Relaxed structures from a DFT study of Ru at the Σ5 (001) twist grain boundary in fcc Cu

They can include metastable forms and reference structures, such as a clean host or a free molecule. Learned potentials proposed many of the starting structures, and made any amorphous part.

A periodic cell (Cu149Ru, net moment 1.1 μB), relaxed in r2SCAN with the first 20 atoms held:
150
Lattice="5.6536 5.6536 0 -5.6536 5.6536 0 -2.8221 -0.5261 27.4167" pbc="T T T"
Cu 0.778 2.521 0.184
Cu -0.217 4.824 0.183
Cu -3.695 6.005 0.18
Cu 1.959 6.004 0.18
Cu -1.391 6.999 0.187
Cu 4.263 6.999 0.187
Cu 0.778 8.175 0.184
Cu -0.217 10.479 0.183
Cu -1.39 2.632 25.441
Cu -3.695 3.625 25.447
Cu -5.87 4.803 25.442
Cu -0.216 4.804 25.442
Cu -4.876 7.107 25.445
Cu 0.778 7.106 25.445
Cu -1.39 8.286 25.441
Cu -3.695 9.279 25.447
Cu -2.543 0.307 25.665
Cu -2.543 5.96 25.665
Cu -5.37 3.142 27.379
Cu 0.284 3.142 27.379
Cu -0.874 3.118 1.921
Cu -4.216 4.229 1.919
Cu 1.438 4.229 1.918
Cu -1.99 5.346 1.919
Cu 3.664 5.347 1.92
Cu -3.102 7.655 1.922
Cu 2.552 7.656 1.921
Cu -0.875 8.772 1.92
Cu 0.284 0.847 1.982
Cu 0.284 6.501 1.983
Cu -1.421 1.413 3.724
Cu 0.847 2.552 3.723
Cu -2.545 3.675 3.734
Cu 3.108 3.675 3.733
Cu -0.284 4.797 3.721
Cu -3.668 5.935 3.723
Cu 1.985 5.935 3.724
Cu -1.422 7.067 3.723
Cu 0.847 8.206 3.724
Cu -0.284 10.451 3.721
Cu 0.281 0.848 5.506
Cu -0.847 3.11 5.517
Cu -4.243 4.244 5.516
Cu 1.412 4.242 5.517
Cu -1.978 5.37 5.517
Cu 3.677 5.369 5.516
Cu 0.279 6.501 5.506
Cu -3.112 7.633 5.515
Cu 2.541 7.633 5.512
Cu -0.849 8.763 5.515
Cu -1.415 1.412 7.298
Cu 0.845 2.545 7.304
Cu -2.545 3.675 7.3
Cu -0.283 4.808 7.31
Cu -3.678 5.939 7.303
Cu 1.976 5.94 7.298
Cu -1.414 7.067 7.303
Cu 0.846 8.199 7.297
Cu -2.545 9.33 7.305
Cu -0.283 10.462 7.309
Cu -0.851 3.1 9.095
Cu -4.233 4.24 9.094
Cu 1.416 4.245 9.093
Cu -1.986 5.37 9.092
Cu 3.663 5.375 9.093
Cu -5.376 6.508 9.094
Cu 0.283 6.514 9.095
Cu -3.111 7.634 9.086
Cu 2.542 7.634 9.084
Cu -0.847 8.76 9.092
Cu -5.94 4.808 10.841
Cu -0.286 4.808 10.84
Cu -1.445 1.42 10.903
Cu 0.864 2.536 10.891
Cu -2.55 3.648 10.901
Cu -3.667 5.956 10.893
Cu 1.98 5.968 10.901
Cu -1.432 7.081 10.892
Cu 0.875 8.197 10.901
Cu -2.556 9.315 10.89
Cu -0.776 3.12 12.642
Cu -4.252 4.316 12.64
Cu 1.373 4.329 12.644
Cu -1.946 5.286 12.65
Cu 3.68 5.301 12.645
Cu -5.458 6.469 12.649
Cu 0.208 6.497 12.643
Cu -0.764 8.803 12.65
Cu -3.111 1.986 12.864
Ru -3.11 7.638 12.868
Cu -5.939 4.82 14.588
Cu -0.283 4.819 14.587
Cu -1.441 2.498 14.809
Cu -3.611 3.669 14.806
Cu 2.037 3.687 14.817
Cu -2.601 5.959 14.821
Cu 3.045 5.979 14.807
Cu -4.801 7.142 14.819
Cu 0.87 7.15 14.804
Cu -1.424 8.157 14.823
Cu -0.844 0.843 16.548
Cu 0.268 3.155 16.544
Cu -1.957 4.263 16.549
Cu -4.269 5.374 16.544
Cu 1.389 5.384 16.546
Cu -0.833 6.492 16.545
Cu 0.276 8.804 16.547
Cu -1.953 9.927 16.546
Cu -3.112 1.997 16.606
Cu -3.112 7.65 16.596
Cu -1.406 2.561 18.347
Cu -3.674 3.7 18.347
Cu 1.978 3.699 18.337
Cu -2.546 5.948 18.337
Cu 3.106 5.948 18.346
Cu -4.815 7.087 18.338
Cu 0.839 7.088 18.348
Cu -1.407 8.216 18.337
Cu -5.936 4.823 18.354
Cu -0.283 4.823 18.354
Cu -0.849 0.867 20.13
Cu -3.111 1.998 20.122
Cu -5.371 3.13 20.139
Cu 0.285 3.128 20.137
Cu -1.977 4.258 20.129
Cu -4.24 5.391 20.128
Cu 1.412 5.388 20.129
Cu -0.852 6.522 20.128
Cu -3.112 7.651 20.117
Cu -1.978 9.91 20.127
Cu -2.545 0.302 21.904
Cu -1.421 2.562 21.914
Cu -3.667 3.694 21.915
Cu -5.937 4.832 21.918
Cu -0.283 4.832 21.917
Cu -2.546 5.956 21.904
Cu -4.805 7.079 21.914
Cu 0.848 7.079 21.913
Cu -1.422 8.215 21.913
Cu -3.666 9.347 21.913
Cu -5.369 3.128 23.65
Cu 0.285 3.129 23.649
Cu -3.101 1.973 23.712
Cu -1.989 4.284 23.712
Cu -4.215 5.4 23.713
Cu 1.439 5.4 23.713
Cu -6.527 6.512 23.711
Cu -0.874 6.511 23.71
Cu -3.101 7.627 23.712
Cu -1.989 9.937 23.711

A periodic cell (Cu149Ru, net moment 1.1 μB), relaxed in r2SCAN with the first 20 atoms held:
150
Lattice="5.6536 5.6536 0 -5.6536 5.6536 0 -2.8221 -0.5261 27.4167" pbc="T T T"
Cu 0.778 2.521 0.184
Cu -0.217 4.824 0.183
Cu -3.695 6.005 0.18
Cu 1.959 6.004 0.18
Cu -1.391 6.999 0.187
Cu 4.263 6.999 0.187
Cu 0.778 8.175 0.184
Cu -0.217 10.479 0.183
Cu -1.39 2.632 25.441
Cu -3.695 3.625 25.447
Cu -5.87 4.803 25.442
Cu -0.216 4.804 25.442
Cu -4.876 7.107 25.445
Cu 0.778 7.106 25.445
Cu -1.39 8.286 25.441
Cu -3.695 9.279 25.447
Cu -2.543 0.307 25.665
Cu -2.543 5.96 25.665
Cu -5.37 3.142 27.379
Cu 0.284 3.142 27.379
Cu -0.874 3.119 1.921
Cu -4.217 4.229 1.918
Cu 1.437 4.23 1.918
Cu -1.99 5.345 1.918
Cu 3.664 5.346 1.919
Cu -3.102 7.655 1.922
Cu 2.552 7.655 1.922
Cu -0.875 8.772 1.922
Cu 0.284 0.847 1.982
Cu 0.283 6.5 1.983
Cu -1.422 1.413 3.723
Cu 0.846 2.553 3.723
Cu -2.546 3.675 3.732
Cu 3.108 3.676 3.733
Cu -0.286 4.797 3.723
Cu -3.669 5.934 3.723
Cu 1.984 5.935 3.723
Cu -1.422 7.066 3.723
Cu 0.846 8.207 3.724
Cu -0.285 10.451 3.722
Cu 0.28 0.848 5.506
Cu -0.85 3.11 5.516
Cu -4.242 4.243 5.517
Cu 1.41 4.244 5.517
Cu -1.979 5.37 5.517
Cu 3.674 5.371 5.516
Cu 0.279 6.501 5.506
Cu -3.113 7.633 5.512
Cu 2.54 7.633 5.512
Cu -0.85 8.763 5.516
Cu -1.417 1.414 7.3
Cu 0.843 2.547 7.301
Cu -2.545 3.676 7.303
Cu -0.285 4.808 7.313
Cu -3.679 5.941 7.3
Cu 1.972 5.939 7.3
Cu -1.416 7.065 7.301
Cu 0.845 8.198 7.299
Cu -2.547 9.329 7.301
Cu -0.285 10.462 7.307
Cu -0.851 3.104 9.099
Cu -4.237 4.245 9.088
Cu 1.416 4.244 9.098
Cu -1.989 5.373 9.098
Cu 3.663 5.371 9.088
Cu -5.378 6.511 9.09
Cu 0.279 6.511 9.099
Cu -3.114 7.635 9.082
Cu 2.54 7.635 9.082
Cu -0.849 8.758 9.088
Cu -5.942 4.809 10.835
Cu -0.288 4.809 10.845
Cu -1.442 1.421 10.894
Cu 0.871 2.532 10.896
Cu -2.564 3.651 10.896
Cu -3.675 5.962 10.894
Cu 1.99 5.966 10.896
Cu -1.445 7.086 10.897
Cu 0.867 8.197 10.891
Cu -2.553 9.309 10.893
Cu -0.796 3.119 12.624
Cu -4.27 4.309 12.636
Cu 1.4 4.301 12.621
Cu -1.978 5.317 12.625
Cu 3.691 5.308 12.64
Cu -5.442 6.48 12.639
Cu 0.222 6.501 12.623
Cu -0.786 8.792 12.638
Cu -3.114 1.985 12.857
Cu -3.113 7.638 12.856
Cu -5.94 4.819 14.581
Ru -0.286 4.818 14.568
Cu -1.455 2.477 14.799
Cu -3.605 3.683 14.802
Cu 2.065 3.657 14.795
Cu -2.631 5.987 14.798
Cu 3.037 5.962 14.804
Cu -4.801 7.158 14.799
Cu 0.881 7.167 14.795
Cu -1.425 8.14 14.804
Cu -0.847 0.836 16.541
Cu 0.27 3.143 16.549
Cu -4.273 5.386 16.54
Cu 1.394 5.376 16.55
Cu -0.838 6.501 16.549
Cu 0.278 8.809 16.54
Cu -1.951 9.914 16.541
Cu -3.113 1.995 16.601
Cu -1.965 4.267 16.552
Cu -3.112 7.649 16.6
Cu -1.409 2.559 18.345
Cu -3.679 3.701 18.343
Cu 1.98 3.696 18.344
Cu -2.549 5.949 18.343
Cu 3.109 5.944 18.341
Cu -4.819 7.084 18.344
Cu 0.841 7.088 18.345
Cu -1.404 8.217 18.343
Cu -5.937 4.823 18.354
Cu -0.284 4.822 18.352
Cu -0.851 0.867 20.132
Cu -3.112 1.996 20.12
Cu -5.371 3.128 20.142
Cu 0.282 3.128 20.137
Cu -1.979 4.257 20.126
Cu -4.242 5.388 20.131
Cu 1.413 5.388 20.126
Cu -0.85 6.521 20.127
Cu -3.112 7.65 20.12
Cu -1.977 9.911 20.131
Cu -2.547 0.303 21.904
Cu -1.422 2.563 21.915
Cu -3.666 3.692 21.914
Cu -5.937 4.832 21.917
Cu -0.284 4.832 21.915
Cu -2.546 5.955 21.904
Cu -4.805 7.079 21.914
Cu 0.848 7.077 21.913
Cu -1.423 8.214 21.914
Cu -3.667 9.346 21.913
Cu -5.369 3.128 23.648
Cu 0.284 3.129 23.649
Cu -3.101 1.973 23.714
Cu -1.989 4.285 23.711
Cu -4.215 5.399 23.713
Cu 1.438 5.399 23.712
Cu -6.527 6.512 23.71
Cu -0.873 6.511 23.71
Cu -3.101 7.626 23.713
Cu -1.99 9.937 23.71

A periodic cell (Cu149Ru), relaxed in r2SCAN with the first 20 atoms held:
150
Lattice="5.6536 5.6536 0 -5.6536 5.6536 0 -2.8221 -0.5261 27.4167" pbc="T T T"
Cu 0.778 2.521 0.184
Cu -0.217 4.824 0.183
Cu -3.695 6.005 0.18
Cu 1.959 6.004 0.18
Cu -1.391 6.999 0.187
Cu 4.263 6.999 0.187
Cu 0.778 8.175 0.184
Cu -0.217 10.479 0.183
Cu -1.39 2.632 25.441
Cu -3.695 3.625 25.447
Cu -5.87 4.803 25.442
Cu -0.216 4.804 25.442
Cu -4.876 7.107 25.445
Cu 0.778 7.106 25.445
Cu -1.39 8.286 25.441
Cu -3.695 9.279 25.447
Cu -2.543 0.307 25.665
Cu -2.543 5.96 25.665
Cu -5.37 3.142 27.379
Cu 0.284 3.142 27.379
Cu -0.872 3.115 1.921
Cu -4.215 4.227 1.915
Cu 1.438 4.226 1.916
Cu -1.988 5.342 1.919
Cu 3.664 5.342 1.918
Cu -3.101 7.651 1.922
Cu 2.553 7.652 1.921
Cu -0.874 8.769 1.921
Cu 0.285 0.843 1.983
Cu 0.284 6.497 1.982
Cu -1.421 1.406 3.719
Cu 0.85 2.547 3.722
Cu -2.546 3.669 3.731
Cu 3.11 3.668 3.732
Cu -0.283 4.791 3.721
Cu -3.666 5.927 3.722
Cu 1.985 5.927 3.722
Cu -1.42 7.06 3.722
Cu 0.848 8.2 3.72
Cu -0.281 10.443 3.721
Cu 0.283 0.84 5.5
Cu -0.849 3.098 5.51
Cu -4.24 4.232 5.515
Cu 1.413 4.233 5.515
Cu -1.975 5.359 5.517
Cu 3.679 5.362 5.511
Cu 0.281 6.493 5.506
Cu -3.11 7.621 5.515
Cu 2.543 7.62 5.508
Cu -0.849 8.753 5.516
Cu -1.411 1.4 7.299
Cu 0.844 2.53 7.298
Cu -2.54 3.656 7.298
Cu -0.277 4.792 7.306
Cu -3.678 5.922 7.297
Cu 1.98 5.93 7.298
Cu -1.412 7.051 7.302
Cu 0.849 8.188 7.297
Cu -2.546 9.32 7.298
Cu -0.284 10.453 7.304
Cu -0.838 3.082 9.099
Cu -4.234 4.222 9.094
Cu 1.421 4.229 9.094
Cu -1.986 5.337 9.083
Cu 3.664 5.368 9.094
Cu -5.374 6.487 9.097
Cu 0.295 6.494 9.091
Cu -3.122 7.619 9.074
Cu 2.55 7.625 9.088
Cu -0.847 8.755 9.081
Cu -5.948 4.785 10.846
Cu -1.43 1.408 10.911
Cu 0.888 2.506 10.905
Cu -2.539 3.633 10.908
Cu -0.264 4.77 10.853
Cu -3.689 5.915 10.901
Cu 1.992 5.958 10.911
Ru -1.438 7.057 10.917
Cu 0.89 8.185 10.91
Cu -2.567 9.324 10.901
Cu -4.265 4.286 12.647
Cu 1.401 4.285 12.647
Cu -0.756 3.101 12.656
Cu -1.961 5.258 12.68
Cu 3.694 5.298 12.659
Cu -5.429 6.455 12.65
Cu 0.251 6.452 12.679
Cu -0.771 8.783 12.674
Cu -3.095 1.985 12.876
Cu -3.105 7.623 12.882
Cu -5.936 4.832 14.594
Cu -0.276 4.823 14.602
Cu -1.448 2.518 14.821
Cu -3.603 3.693 14.815
Cu 2.043 3.685 14.819
Cu -2.608 5.994 14.82
Cu 3.035 5.99 14.809
Cu -4.798 7.177 14.803
Cu 0.866 7.175 14.823
Cu -1.442 8.166 14.832
Cu -0.843 0.858 16.544
Cu -4.269 5.399 16.544
Cu 1.384 5.393 16.55
Cu 0.274 8.823 16.549
Cu -1.956 9.938 16.546
Cu -3.113 2.01 16.614
Cu 0.268 3.163 16.556
Cu -1.956 4.285 16.551
Cu -0.839 6.51 16.555
Cu -3.118 7.662 16.608
Cu -1.408 2.576 18.347
Cu -3.678 3.714 18.343
Cu 1.976 3.711 18.344
Cu -2.547 5.96 18.346
Cu 3.107 5.957 18.343
Cu -4.818 7.096 18.346
Cu 0.837 7.098 18.349
Cu -1.407 8.231 18.344
Cu -5.937 4.837 18.351
Cu -0.284 4.836 18.36
Cu -0.852 0.877 20.129
Cu -3.113 2.006 20.12
Cu -5.371 3.139 20.139
Cu 0.283 3.137 20.142
Cu -1.98 4.266 20.131
Cu -4.243 5.398 20.131
Cu 1.412 5.398 20.132
Cu -0.852 6.532 20.133
Cu -3.113 7.66 20.12
Cu -1.978 9.92 20.129
Cu -2.546 0.308 21.906
Cu -1.423 2.568 21.916
Cu -3.667 3.699 21.915
Cu -5.938 4.84 21.917
Cu -0.284 4.839 21.917
Cu -2.547 5.962 21.906
Cu -4.806 7.085 21.915
Cu 0.848 7.085 21.915
Cu -1.423 8.222 21.916
Cu -3.666 9.353 21.915
Cu 0.284 3.132 23.649
Cu -3.101 1.976 23.713
Cu -5.37 3.132 23.65
Cu -1.989 4.287 23.712
Cu -4.215 5.403 23.714
Cu 1.438 5.402 23.713
Cu -6.526 6.515 23.711
Cu -0.874 6.515 23.712
Cu -3.101 7.631 23.712
Cu -1.99 9.942 23.713

A periodic cell (Cu149Ru), relaxed in r2SCAN with the first 20 atoms held:
150
Lattice="5.6536 5.6536 0 -5.6536 5.6536 0 -2.8221 -0.5261 27.4167" pbc="T T T"
Cu 0.778 2.521 0.184
Cu -0.217 4.824 0.183
Cu -3.695 6.005 0.18
Cu 1.959 6.004 0.18
Cu -1.391 6.999 0.187
Cu 4.263 6.999 0.187
Cu 0.778 8.175 0.184
Cu -0.217 10.479 0.183
Cu -1.39 2.632 25.441
Cu -3.695 3.625 25.447
Cu -5.87 4.803 25.442
Cu -0.216 4.804 25.442
Cu -4.876 7.107 25.445
Cu 0.778 7.106 25.445
Cu -1.39 8.286 25.441
Cu -3.695 9.279 25.447
Cu -2.543 0.307 25.665
Cu -2.543 5.96 25.665
Cu -5.37 3.142 27.379
Cu 0.284 3.142 27.379
Cu -0.875 3.115 1.921
Cu -4.218 4.227 1.918
Cu 1.436 4.226 1.917
Cu -1.991 5.343 1.919
Cu 3.663 5.343 1.918
Cu -3.103 7.652 1.92
Cu 2.551 7.654 1.919
Cu -0.876 8.769 1.919
Cu 0.282 0.844 1.982
Cu 0.282 6.497 1.982
Cu -1.425 1.408 3.721
Cu 0.845 2.546 3.722
Cu -2.548 3.669 3.733
Cu 3.106 3.668 3.731
Cu -0.287 4.791 3.721
Cu -3.671 5.929 3.722
Cu 1.983 5.929 3.72
Cu -1.424 7.061 3.722
Cu 0.845 8.2 3.721
Cu -0.287 10.445 3.72
Cu 0.276 0.838 5.503
Cu -0.852 3.101 5.514
Cu -4.246 4.234 5.514
Cu 1.408 4.235 5.513
Cu -1.981 5.361 5.515
Cu 3.671 5.361 5.513
Cu 0.277 6.492 5.502
Cu -3.116 7.624 5.511
Cu 2.537 7.623 5.512
Cu -0.851 8.755 5.513
Cu -1.42 1.4 7.297
Cu 0.84 2.534 7.295
Cu -2.549 3.662 7.3
Cu -0.288 4.796 7.307
Cu -3.684 5.925 7.295
Cu 1.969 5.927 7.3
Cu -1.418 7.055 7.295
Cu 0.841 8.187 7.298
Cu -2.549 9.318 7.297
Cu -0.289 10.45 7.308
Cu -0.855 3.086 9.092
Cu -4.241 4.225 9.09
Cu 1.412 4.226 9.088
Cu -1.993 5.358 9.085
Cu 3.657 5.36 9.089
Cu -5.379 6.496 9.088
Cu 0.274 6.498 9.092
Cu -3.117 7.619 9.074
Cu 2.536 7.617 9.083
Cu -0.856 8.744 9.09
Cu -5.95 4.793 10.831
Cu -0.292 4.792 10.827
Cu -1.449 1.403 10.897
Cu 0.867 2.516 10.89
Cu -2.56 3.631 10.889
Cu -3.672 5.945 10.885
Cu 1.976 5.944 10.899
Cu -1.448 7.063 10.89
Cu 0.864 8.17 10.894
Cu -2.565 9.292 10.883
Cu -0.782 3.11 12.628
Cu -4.274 4.288 12.611
Cu 1.374 4.284 12.625
Cu -1.969 5.278 12.618
Cu 3.675 5.276 12.642
Cu -5.442 6.461 12.625
Cu 0.197 6.466 12.639
Cu -0.791 8.772 12.622
Cu -3.107 7.633 12.841
Cu -3.115 1.968 12.85
Cu -5.933 4.83 14.559
Cu -0.269 4.814 14.569
Cu -1.437 2.514 14.797
Cu -3.597 3.672 14.768
Cu 2.073 3.703 14.788
Cu -2.57 6.003 14.764
Cu 3.054 6 14.797
Cu -4.785 7.198 14.762
Cu 0.868 7.154 14.787
Cu -1.424 8.17 14.797
Cu -0.861 0.886 16.54
Cu 0.289 3.167 16.533
Cu -1.935 4.27 16.53
Ru -4.267 5.399 16.517
Cu 1.397 5.393 16.532
Cu -0.833 6.497 16.533
Cu 0.261 8.787 16.538
Cu -1.938 9.947 16.537
Cu -3.12 2.017 16.595
Cu -3.089 7.681 16.587
Cu -2.547 0.314 18.339
Cu -1.406 2.58 18.342
Cu 1.989 3.717 18.338
Cu -0.274 4.829 18.349
Cu -2.534 5.96 18.346
Cu 0.837 7.089 18.343
Cu -1.403 8.226 18.343
Cu -3.675 3.698 18.352
Cu -5.948 4.835 18.365
Cu -4.813 7.118 18.353
Cu -0.849 0.882 20.133
Cu -3.113 2.003 20.125
Cu -5.372 3.134 20.143
Cu 0.288 3.142 20.144
Cu -1.975 4.265 20.131
Cu -4.239 5.4 20.128
Cu 1.416 5.398 20.13
Cu -0.847 6.527 20.132
Cu -3.106 7.663 20.124
Cu -1.98 9.922 20.133
Cu -2.544 0.306 21.908
Cu -1.421 2.57 21.916
Cu -3.668 3.701 21.913
Cu -5.935 4.84 21.915
Cu -0.281 4.841 21.921
Cu -2.545 5.96 21.903
Cu -4.801 7.085 21.914
Cu 0.851 7.084 21.918
Cu -1.421 8.222 21.916
Cu -3.667 9.354 21.921
Cu -5.369 3.133 23.65
Cu -3.099 1.978 23.711
Cu 0.283 3.13 23.651
Cu -1.989 4.287 23.712
Cu -4.214 5.403 23.714
Cu 1.441 5.403 23.716
Cu -6.526 6.515 23.711
Cu -0.873 6.516 23.711
Cu -3.1 7.629 23.712
Cu -1.987 9.94 23.712

A periodic cell (Cu149Ru), relaxed in r2SCAN with the first 20 atoms held:
150
Lattice="5.6536 5.6536 0 -5.6536 5.6536 0 -2.8221 -0.5261 27.4167" pbc="T T T"
Cu 0.778 2.521 0.184
Cu -0.217 4.824 0.183
Cu -3.695 6.005 0.18
Cu 1.959 6.004 0.18
Cu -1.391 6.999 0.187
Cu 4.263 6.999 0.187
Cu 0.778 8.175 0.184
Cu -0.217 10.479 0.183
Cu -1.39 2.632 25.441
Cu -3.695 3.625 25.447
Cu -5.87 4.803 25.442
Cu -0.216 4.804 25.442
Cu -4.876 7.107 25.445
Cu 0.778 7.106 25.445
Cu -1.39 8.286 25.441
Cu -3.695 9.279 25.447
Cu -2.543 0.307 25.665
Cu -2.543 5.96 25.665
Cu -5.37 3.142 27.379
Cu 0.284 3.142 27.379
Cu -0.879 3.117 1.918
Cu -4.22 4.228 1.919
Cu 1.433 4.228 1.919
Cu -1.993 5.344 1.919
Cu 3.661 5.344 1.919
Cu -3.106 7.654 1.921
Cu 2.549 7.653 1.922
Cu -0.879 8.771 1.917
Cu 0.279 0.845 1.983
Cu 0.279 6.499 1.982
Cu -1.428 1.412 3.722
Cu 0.839 2.55 3.722
Cu -2.553 3.672 3.732
Cu 3.102 3.671 3.731
Cu -0.294 4.794 3.722
Cu -3.676 5.932 3.723
Cu 1.978 5.931 3.719
Cu -1.43 7.065 3.721
Cu 0.837 8.205 3.722
Cu -0.292 10.447 3.721
Cu 0.269 0.842 5.506
Cu -0.861 3.106 5.515
Cu -4.253 4.238 5.518
Cu 1.402 4.239 5.511
Cu -1.991 5.368 5.518
Cu 3.663 5.368 5.51
Cu 0.269 6.496 5.5
Cu -3.125 7.629 5.515
Cu 2.527 7.628 5.508
Cu -0.861 8.759 5.514
Cu -1.435 1.403 7.297
Cu 0.826 2.542 7.298
Cu -2.558 3.668 7.3
Cu -0.295 4.805 7.306
Cu -3.696 5.934 7.302
Cu 1.96 5.933 7.299
Cu -1.427 7.064 7.297
Cu 0.833 8.19 7.298
Cu -2.563 9.328 7.298
Cu -0.302 10.452 7.305
Cu -0.874 3.099 9.094
Cu -4.256 4.224 9.089
Cu 1.391 4.24 9.096
Cu -1.994 5.367 9.083
Cu 3.64 5.357 9.099
Cu -5.412 6.505 9.084
Cu 0.272 6.509 9.095
Cu -3.13 7.641 9.073
Cu 2.529 7.621 9.089
Cu -0.866 8.75 9.094
Cu -0.314 4.813 10.846
Cu -1.463 1.404 10.91
Cu 0.819 2.555 10.901
Cu -2.565 3.628 10.909
Cu -5.981 4.782 10.853
Cu 1.965 5.948 10.91
Ru -3.695 5.956 10.918
Cu -1.429 7.085 10.903
Cu 0.861 8.178 10.908
Cu -2.59 9.286 10.904
Cu -0.808 3.129 12.648
Cu 1.356 4.295 12.647
Cu -0.811 8.769 12.649
Cu -4.303 4.264 12.676
Cu -1.974 5.286 12.677
Cu 3.655 5.273 12.66
Cu -5.492 6.478 12.679
Cu 0.2 6.477 12.658
Cu -3.113 1.966 12.875
Cu -3.129 7.629 12.882
Cu -5.936 4.812 14.603
Cu -0.272 4.819 14.593
Cu -1.416 2.492 14.818
Cu -3.582 3.679 14.825
Cu 2.071 3.686 14.804
Cu -2.589 5.984 14.831
Cu 3.066 5.987 14.818
Cu -4.767 7.152 14.816
Cu 0.881 7.166 14.804
Cu -1.425 8.156 14.826
Cu -0.82 0.843 16.55
Cu 0.293 3.157 16.543
Cu 1.404 5.388 16.541
Cu -0.82 6.5 16.547
Cu -3.098 2 16.612
Cu -1.936 4.27 16.551
Cu -4.25 5.382 16.553
Cu -3.099 7.658 16.609
Cu 0.287 8.812 16.551
Cu -1.943 9.928 16.559
Cu -2.532 0.298 18.345
Cu -1.391 2.566 18.342
Cu -3.664 3.703 18.349
Cu 1.988 3.705 18.346
Cu -2.53 5.951 18.343
Cu -4.802 7.09 18.347
Cu 0.85 7.091 18.344
Cu -1.394 8.221 18.345
Cu -5.923 4.827 18.361
Cu -0.267 4.827 18.351
Cu -0.841 0.871 20.132
Cu -3.102 2 20.121
Cu -5.361 3.131 20.142
Cu 0.293 3.131 20.141
Cu -1.966 4.26 20.128
Cu -4.229 5.393 20.132
Cu 1.423 5.394 20.128
Cu -0.84 6.524 20.129
Cu -3.102 7.654 20.12
Cu -1.968 9.914 20.132
Cu -2.539 0.304 21.906
Cu -1.416 2.564 21.916
Cu -3.659 3.696 21.915
Cu -5.929 4.835 21.917
Cu -0.276 4.835 21.917
Cu -2.538 5.958 21.905
Cu -4.798 7.081 21.916
Cu 0.856 7.08 21.916
Cu -1.416 8.217 21.915
Cu -3.661 9.35 21.915
Cu -5.365 3.13 23.648
Cu -3.097 1.975 23.713
Cu 0.287 3.13 23.651
Cu -1.986 4.285 23.712
Cu -4.211 5.401 23.715
Cu 1.443 5.401 23.715
Cu -6.523 6.513 23.711
Cu -0.87 6.513 23.712
Cu -3.098 7.628 23.712
Cu -1.985 9.938 23.711
